Relaxed structures from a DFT study of Al(C2H5)F2 adsorbed on Al/Co-terminated CoAl(110)

They can include metastable forms and reference structures, such as a clean host or a free molecule. Learned potentials proposed many of the starting structures, and made any amorphous part.

A slab (Al33C2Co32F2H5), relaxed in rev-vdW-DF2 with the first 32 atoms held:
74
Lattice="9.8332 0 0 -3.2777 9.2708 0 0 0 25" pbc="T T F"
Al 0 0 6
Co 2.458 0 6
Al 4.917 0 6
Co 7.375 0 6
Co -0.819 2.318 6
Al 1.639 2.318 6
Co 4.097 2.318 6
Al 6.555 2.318 6
Al -1.639 4.635 6
Co 0.819 4.635 6
Al 3.278 4.635 6
Co 5.736 4.635 6
Co -2.458 6.953 6
Al 0 6.953 6
Co 2.458 6.953 6
Al 4.917 6.953 6
Co 0.819 1.159 8.007
Al 3.278 1.159 8.007
Co 5.736 1.159 8.007
Al 8.194 1.159 8.007
Al 0 3.477 8.007
Co 2.458 3.477 8.007
Al 4.917 3.477 8.007
Co 7.375 3.477 8.007
Co -0.819 5.794 8.007
Al 1.639 5.794 8.007
Co 4.097 5.794 8.007
Al 6.555 5.794 8.007
Al -1.639 8.112 8.007
Co 0.819 8.112 8.007
Al 3.278 8.112 8.007
Co 5.736 8.112 8.007
Al 0.01 0.006 10.007
Al 4.919 0.004 10.006
Al 1.641 2.321 10.011
Co 4.095 2.32 9.997
Al 6.553 2.315 10.008
Co 9.012 2.318 9.995
Co 0.822 4.634 9.99
Al 3.275 4.632 10.01
Co 5.74 4.641 10.025
Al 8.19 4.635 10.01
Al 4.915 6.943 10.009
Co -2.459 6.953 10.046
Al -0.001 6.958 10.012
Co 2.458 6.955 9.995
Co -0.823 9.265 10.026
Co 4.099 9.269 9.985
Co 0.821 1.177 11.921
Co 5.739 1.154 11.928
Co 2.451 3.484 11.939
Co 7.368 3.462 11.924
Co -0.824 5.794 11.906
Co 4.078 5.783 11.921
Co 0.836 8.127 11.925
Co 5.736 8.116 11.915
Al 8.195 1.134 12.14
Al 3.285 1.171 12.136
Al -0.009 3.481 12.129
Al 4.91 3.464 12.136
Al 1.628 5.803 12.129
Al 3.305 8.119 12.14
Al 6.548 5.772 12.346
Al -1.616 8.124 12.34
Al 6.145 7.833 14.246
F -1.885 8.178 14.241
F 6.4 6.02 14.253
H 7.705 1.117 15.085
H 9.338 1.307 15.752
C 8.382 0.776 15.888
C 5.286 8.522 15.867
H 4.313 8.018 15.998
H 5.912 8.2 16.72
H 7.946 1.128 16.836

A slab (Al33C2Co32F2H5), relaxed in rev-vdW-DF2 with the first 32 atoms held:
74
Lattice="9.8332 0 0 -3.2777 9.2708 0 0 0 25" pbc="T T F"
Al 0 0 6
Co 2.458 0 6
Al 4.917 0 6
Co 7.375 0 6
Co -0.819 2.318 6
Al 1.639 2.318 6
Co 4.097 2.318 6
Al 6.555 2.318 6
Al -1.639 4.635 6
Co 0.819 4.635 6
Al 3.278 4.635 6
Co 5.736 4.635 6
Co -2.458 6.953 6
Al 0 6.953 6
Co 2.458 6.953 6
Al 4.917 6.953 6
Co 0.819 1.159 8.007
Al 3.278 1.159 8.007
Co 5.736 1.159 8.007
Al 8.194 1.159 8.007
Al 0 3.477 8.007
Co 2.458 3.477 8.007
Al 4.917 3.477 8.007
Co 7.375 3.477 8.007
Co -0.819 5.794 8.007
Al 1.639 5.794 8.007
Co 4.097 5.794 8.007
Al 6.555 5.794 8.007
Al -1.639 8.112 8.007
Co 0.819 8.112 8.007
Al 3.278 8.112 8.007
Co 5.736 8.112 8.007
Al 4.918 0.003 9.996
Co -0.817 2.323 9.979
Al 1.644 2.32 10.011
Co 4.097 2.317 10
Al 6.552 2.323 10.014
Co 0.818 4.631 9.995
Al 3.273 4.63 10.013
Co 5.727 4.638 9.996
Al 8.188 4.634 9.998
Co 2.466 6.946 9.987
Co -2.462 6.972 10.039
Al 0.002 6.95 10.02
Al 4.922 6.955 10.042
Co -0.822 9.262 10.016
Co 4.107 9.266 10.004
Al 6.556 9.265 10.036
Co 5.732 1.138 11.928
Co 0.809 1.15 11.95
Co 2.456 3.475 11.945
Co 7.377 3.5 11.93
Co -0.83 5.748 11.915
Co 4.076 5.764 11.939
Co 0.865 8.126 11.908
Co 5.755 8.124 12.03
Al 3.262 1.16 12.144
Al 8.184 1.216 12.069
Al 4.922 3.454 12.144
Al 1.618 5.791 12.131
Al 6.545 5.783 12.119
Al 3.278 8.1 12.104
Al 0.005 3.445 12.158
Al -1.541 8.078 12.3
Al 0.405 0.335 14.206
F -1.644 8.247 14.195
F 5.559 8.529 14.172
H 1.949 2.97 15.01
C 0.583 1.45 15.817
H 2.768 1.649 15.861
H -0.305 2.101 15.887
C 1.868 2.285 15.873
H 0.53 0.763 16.681
H 1.919 2.904 16.782

A slab (Al33C2Co32F2H5), relaxed in rev-vdW-DF2 with the first 32 atoms held:
74
Lattice="9.8332 0 0 -3.2777 9.2708 0 0 0 25" pbc="T T F"
Al 0 0 6
Co 2.458 0 6
Al 4.917 0 6
Co 7.375 0 6
Co -0.819 2.318 6
Al 1.639 2.318 6
Co 4.097 2.318 6
Al 6.555 2.318 6
Al -1.639 4.635 6
Co 0.819 4.635 6
Al 3.278 4.635 6
Co 5.736 4.635 6
Co -2.458 6.953 6
Al 0 6.953 6
Co 2.458 6.953 6
Al 4.917 6.953 6
Co 0.819 1.159 8.007
Al 3.278 1.159 8.007
Co 5.736 1.159 8.007
Al 8.194 1.159 8.007
Al 0 3.477 8.007
Co 2.458 3.477 8.007
Al 4.917 3.477 8.007
Co 7.375 3.477 8.007
Co -0.819 5.794 8.007
Al 1.639 5.794 8.007
Co 4.097 5.794 8.007
Al 6.555 5.794 8.007
Al -1.639 8.112 8.007
Co 0.819 8.112 8.007
Al 3.278 8.112 8.007
Co 5.736 8.112 8.007
Co 2.462 0.006 10.025
Al 4.912 -0.001 10.011
Co -0.819 2.319 9.995
Al 1.637 2.307 10.009
Co 4.097 2.318 10.047
Al 6.555 2.322 10.012
Al -1.637 4.639 10.006
Co 0.822 4.634 9.985
Al 3.287 4.641 10.007
Co 5.732 4.63 10.026
Al -0.003 6.95 10.007
Co 2.457 6.953 9.994
Al 4.919 6.956 10.011
Co 7.372 6.955 9.997
Co 4.099 9.269 9.99
Al 6.553 9.268 10.01
Co 0.801 1.148 11.921
Co 5.732 1.159 11.906
Co 2.458 3.48 11.915
Co 7.391 3.491 11.925
Co -0.816 5.79 11.928
Co 4.099 5.813 11.921
Co 0.813 8.096 11.924
Co 5.728 8.119 11.939
Al 8.184 1.167 12.129
Al 0.027 3.484 12.14
Al 1.64 5.768 12.14
Al 6.564 5.806 12.137
Al -1.646 8.099 12.136
Al 3.268 8.117 12.129
Al 3.271 1.136 12.345
Al 4.939 3.488 12.341
Al 2.865 3.194 14.246
F 4.669 3.542 14.242
F 3.124 1.382 14.253
H 1.097 5.717 15.082
H 2.727 5.949 15.743
C 2.003 3.876 15.869
C 1.784 5.395 15.885
H 1.043 3.349 16.008
H 2.641 3.572 16.719
H 1.343 5.741 16.833

A slab (Al33C2Co32F2H5), relaxed in rev-vdW-DF2 with the first 32 atoms held:
74
Lattice="9.8332 0 0 -3.2777 9.2708 0 0 0 25" pbc="T T F"
Al 0 0 6
Co 2.458 0 6
Al 4.917 0 6
Co 7.375 0 6
Co -0.819 2.318 6
Al 1.639 2.318 6
Co 4.097 2.318 6
Al 6.555 2.318 6
Al -1.639 4.635 6
Co 0.819 4.635 6
Al 3.278 4.635 6
Co 5.736 4.635 6
Co -2.458 6.953 6
Al 0 6.953 6
Co 2.458 6.953 6
Al 4.917 6.953 6
Co 0.819 1.159 8.007
Al 3.278 1.159 8.007
Co 5.736 1.159 8.007
Al 8.194 1.159 8.007
Al 0 3.477 8.007
Co 2.458 3.477 8.007
Al 4.917 3.477 8.007
Co 7.375 3.477 8.007
Co -0.819 5.794 8.007
Al 1.639 5.794 8.007
Co 4.097 5.794 8.007
Al 6.555 5.794 8.007
Al -1.639 8.112 8.007
Co 0.819 8.112 8.007
Al 3.278 8.112 8.007
Co 5.736 8.112 8.007
Al 0.002 0.004 10.006
Al 4.926 0.006 10.007
Al 1.636 2.315 10.008
Co 4.096 2.318 9.995
Al 6.558 2.321 10.011
Co 9.011 2.32 9.997
Co 0.823 4.641 10.025
Al 3.273 4.635 10.011
Co 5.738 4.634 9.99
Al 8.192 4.632 10.01
Al -0.002 6.943 10.009
Co -2.458 6.955 9.995
Co 2.458 6.953 10.046
Al 4.916 6.958 10.012
Co -0.817 9.27 9.985
Co 4.094 9.265 10.026
Co 0.823 1.155 11.928
Co 5.738 1.177 11.921
Co 2.451 3.462 11.924
Co 7.367 3.484 11.939
Co -0.838 5.784 11.921
Co 4.093 5.793 11.906
Co 0.82 8.117 11.915
Co 5.753 8.127 11.924
Al 3.279 1.134 12.14
Al 8.202 1.171 12.136
Al -0.007 3.464 12.136
Al 4.907 3.481 12.129
Al 6.545 5.803 12.129
Al -1.611 8.119 12.14
Al 1.631 5.773 12.347
Al 3.301 8.123 12.34
Al 1.227 7.836 14.245
F 3.032 8.178 14.241
F 1.481 6.023 14.255
H 2.865 1.165 15.087
H 4.494 1.293 15.777
C 3.519 0.794 15.896
C 0.371 8.535 15.863
H -0.621 8.063 15.976
H 0.974 8.184 16.721
H 3.081 1.153 16.841

A slab (Al33C2Co32F2H5), relaxed in rev-vdW-DF2 with the first 32 atoms held:
74
Lattice="9.8332 0 0 -3.2777 9.2708 0 0 0 25" pbc="T T F"
Al 0 0 6
Co 2.458 0 6
Al 4.917 0 6
Co 7.375 0 6
Co -0.819 2.318 6
Al 1.639 2.318 6
Co 4.097 2.318 6
Al 6.555 2.318 6
Al -1.639 4.635 6
Co 0.819 4.635 6
Al 3.278 4.635 6
Co 5.736 4.635 6
Co -2.458 6.953 6
Al 0 6.953 6
Co 2.458 6.953 6
Al 4.917 6.953 6
Co 0.819 1.159 8.007
Al 3.278 1.159 8.007
Co 5.736 1.159 8.007
Al 8.194 1.159 8.007
Al 0 3.477 8.007
Co 2.458 3.477 8.007
Al 4.917 3.477 8.007
Co 7.375 3.477 8.007
Co -0.819 5.794 8.007
Al 1.639 5.794 8.007
Co 4.097 5.794 8.007
Al 6.555 5.794 8.007
Al -1.639 8.112 8.007
Co 0.819 8.112 8.007
Al 3.278 8.112 8.007
Co 5.736 8.112 8.007
Co 2.465 0.006 10.018
Al 4.92 -0.001 10.02
Co 7.378 0.002 9.995
Al 1.644 2.318 10.039
Co 4.077 2.316 10.038
Al 6.554 2.324 9.998
Co 9.009 2.313 9.98
Co 0.828 4.627 10.003
Al 3.278 4.63 10.041
Co 5.731 4.643 9.995
Al 8.189 4.637 10.014
Co 2.467 6.949 9.986
Co -2.458 6.954 10
Al -0.003 6.95 9.995
Al 4.92 6.959 10.011
Al 6.556 9.267 10.012
Co 5.775 1.184 11.915
Co 7.354 3.467 11.93
Co -0.801 5.805 11.928
Co 4.12 5.826 11.936
Co 0.82 8.065 11.908
Co 5.735 8.113 11.941
Co 0.823 1.173 11.959
Co 2.456 3.459 12.031
Al -0.058 3.468 12.066
Al 4.926 3.49 12.116
Al 1.649 5.8 12.101
Al 6.578 5.796 12.143
Al -1.647 8.126 12.146
Al 3.274 8.133 12.131
Al 8.224 1.162 12.162
Al 3.342 1.078 12.303
F 2.061 3.527 14.148
F 3.147 1.125 14.199
Al 1.468 1.856 14.207
H 0.273 0.356 15.85
H -0.493 1.94 15.809
C 0.49 1.439 15.858
C 1.244 1.84 17.135
H 2.215 1.328 17.212
H 1.444 2.922 17.165
H 0.671 1.589 18.043
